Relaxed surfaces of Al (P63/mmc)

Miller indices refer to the conventional cell with roughly a = 2.8 Å, c = 23.1 Å. A slab's termination, or an adsorbate's site, needn't be the most stable one. Unless it was free, the lattice is the bulk crystal's, which may come from another functional.

A (10-15) slab (Al50), relaxed in r2SCAN:
50
Lattice="2.8222 0 0 1.4111 26.1437 0 0 0 24.3632" pbc="T T F"
Al 1.411 14.984 7.014
Al 1.411 12.177 7.347
Al 2.822 17.396 7.299
Al 1.411 19.813 7.623
Al 1.411 9.36 7.66
Al 1.411 6.542 7.994
Al 2.822 22.215 7.965
Al 1.411 3.716 8.35
Al 1.411 24.61 8.39
Al 1.411 0.899 8.699
Al 2.822 13.816 9.173
Al 2.822 10.979 9.502
Al 1.411 16.248 9.509
Al 2.822 8.191 9.836
Al 2.822 18.651 9.833
Al 2.822 5.392 10.185
Al 1.411 21.076 10.157
Al 2.822 2.599 10.542
Al 2.822 23.464 10.551
Al 1.411 25.943 10.893
Al 1.411 12.641 11.328
Al 1.411 9.826 11.656
Al 2.822 15.098 11.667
Al 1.411 7.041 12.003
Al 1.411 17.5 12.024
Al 2.822 19.935 12.34
Al 1.411 4.251 12.36
Al 1.411 1.465 12.707
Al 1.411 22.338 12.696
Al 2.822 24.794 13.035
Al 2.822 11.492 13.47
Al 2.822 8.693 13.821
Al 1.411 13.971 13.812
Al 2.822 5.9 14.179
Al 2.822 16.359 14.206
Al 2.822 3.1 14.527
Al 1.411 18.784 14.531
Al 2.822 0.313 14.861
Al 2.822 21.187 14.854
Al 1.411 23.62 15.19
Al 1.411 10.393 15.664
Al 1.411 7.575 16.013
Al 2.822 12.826 15.973
Al 1.411 4.749 16.369
Al 1.411 15.22 16.398
Al 1.411 1.932 16.704
Al 2.822 17.622 16.74
Al 2.822 25.258 17.016
Al 1.411 20.039 17.064
Al 2.822 22.451 17.349
